Relaxed structures: P42/mnm RuO2(101) on Pm-3m PrHg(111)

2 cells of RuO2(101) on 2 of PrHg(111), with [10-1] along [10-1]; the film is strained by +4.8% and −0.6% in the plane and −1.7% along its normal. The learned potential PET-MAD placed the film on the substrate, for up to three pairs of terminations. DFT then relaxed up to 6 Å on each side of the interface, with the rest of the substrate held and the rest of the film rigid, and the same atoms of each slab alone.

The interface (12 Hg, 40 O, 12 Pr and 20 Ru atoms), relaxed in r2SCAN+rVV10:
84
Lattice="5.4096 0 0 0 9.3696 0 0 0 38.4" pbc="T T F"
Hg 5.403 3.113 7.024
Hg 2.698 7.798 7.024
Pr 2.698 1.552 7.908
Pr 5.403 6.237 7.908
Hg 2.699 4.677 8.972
Hg 5.403 9.361 8.972
Pr 5.404 3.119 10.223
Pr 2.699 7.804 10.223
Hg 2.703 1.562 11.281
Hg 5.407 6.247 11.281
Pr 0 0 12.475
Pr 2.705 4.685 12.475
Hg 0 3.123 13.579
Hg 2.705 7.808 13.579
Pr 2.678 1.547 14.591
Pr 5.388 6.229 14.555
Hg 2.658 4.644 15.845
Hg 5.339 9.352 15.84
Pr 2.542 7.705 17.344
Pr 5.389 3.045 17.375
Hg 5.253 5.979 17.55
Hg 2.66 1.265 17.602
O 1.322 2.843 19.403
O 4.154 2.799 19.427
O 1.17 7.531 19.369
O 3.766 7.486 19.4
Pr 5.271 0.281 19.533
Pr 2.615 4.942 19.545
Ru 2.695 1.741 20.422
Ru 5.407 3.973 20.449
Ru 5.213 6.401 20.369
Ru 2.494 8.677 20.39
O 3.922 0.384 21.336
O 1.242 0.687 21.292
O 3.973 5.105 21.328
O 1.252 5.404 21.311
O 5.34 2.831 22.206
O 2.632 2.958 22.157
O 5.269 7.433 22.181
O 2.555 7.722 22.223
Ru 1.344 1.725 23.031
Ru 4.05 4.053 23.049
Ru 1.353 6.42 23.044
Ru 4.052 8.722 23.053
O 0.22 0.318 23.792
O 2.92 0.75 23.81
O 0.212 5.033 23.812
O 2.918 5.449 23.797
O 1.532 2.638 24.752
O 4.233 3.133 24.761
O 1.543 7.327 24.777
O 4.249 7.808 24.774
Ru 3.148 1.712 25.527
Ru 0.443 4.054 25.525
Ru 3.148 6.397 25.527
Ru 0.443 8.739 25.525
O 2.06 0.258 26.269
O 4.752 0.831 26.265
O 2.06 4.942 26.269
O 4.752 5.516 26.265
O 3.336 2.591 27.287
O 0.632 3.179 27.284
O 3.336 7.275 27.287
O 0.632 7.864 27.284
Ru 4.962 1.74 28.031
Ru 2.26 4.033 28.03
Ru 4.962 6.425 28.031
Ru 2.26 8.717 28.03
O 3.889 0.249 28.726
O 1.184 0.834 28.725
O 3.889 4.934 28.726
O 1.184 5.519 28.725
O 5.105 2.645 29.801
O 2.403 3.124 29.801
O 5.105 7.33 29.801
O 2.403 7.809 29.801
Ru 1.374 1.587 30.473
Ru 4.078 4.181 30.47
Ru 1.374 6.272 30.473
Ru 4.078 8.865 30.47
O 0.16 0.361 31.162
O 2.866 0.733 31.164
O 0.16 5.046 31.162
O 2.866 5.418 31.164

The strained slab of P42/mnm RuO2(101) alone (40 O and 20 Ru atoms), relaxed in r2SCAN+rVV10:
60
Lattice="5.4096 0 0 0 9.3696 0 0 0 25.6" pbc="T T F"
O 3.204 2.649 7.169
O 0.499 3.011 7.17
O 3.204 7.333 7.17
O 0.499 7.696 7.17
Ru 4.696 1.786 7.864
Ru 1.992 3.874 7.864
Ru 4.696 6.471 7.864
Ru 1.992 8.559 7.864
O 3.685 0.24 8.537
O 0.98 0.735 8.537
O 3.685 4.925 8.537
O 0.98 5.42 8.536
O 4.957 2.542 9.605
O 2.253 3.117 9.605
O 4.957 7.227 9.605
O 2.253 7.802 9.605
Ru 1.177 1.641 10.301
Ru 3.882 4.019 10.301
Ru 1.177 6.326 10.301
Ru 3.882 8.704 10.301
O 0.115 0.19 11.039
O 2.82 0.785 11.04
O 0.115 4.875 11.04
O 2.82 5.47 11.04
O 1.359 2.538 12.07
O 4.065 3.121 12.07
O 1.359 7.223 12.07
O 4.065 7.806 12.07
Ru 3.002 1.658 12.801
Ru 0.298 4 12.8
Ru 3.002 6.343 12.801
Ru 0.298 8.685 12.8
O 1.914 0.204 13.543
O 4.606 0.777 13.539
O 1.914 4.888 13.543
O 4.606 5.462 13.539
O 3.19 2.537 14.561
O 0.486 3.125 14.559
O 3.19 7.221 14.561
O 0.486 7.81 14.559
Ru 4.816 1.686 15.306
Ru 2.114 3.979 15.304
Ru 4.816 6.371 15.306
Ru 2.114 8.664 15.304
O 3.743 0.195 16
O 1.038 0.78 16
O 3.743 4.88 16
O 1.038 5.465 16
O 4.959 2.591 17.076
O 2.257 3.07 17.076
O 4.959 7.276 17.076
O 2.257 7.755 17.076
Ru 1.228 1.533 17.747
Ru 3.933 4.127 17.745
Ru 1.228 6.218 17.747
Ru 3.933 8.812 17.745
O 0.014 0.308 18.437
O 2.721 0.679 18.439
O 0.014 4.992 18.437
O 2.721 5.364 18.439
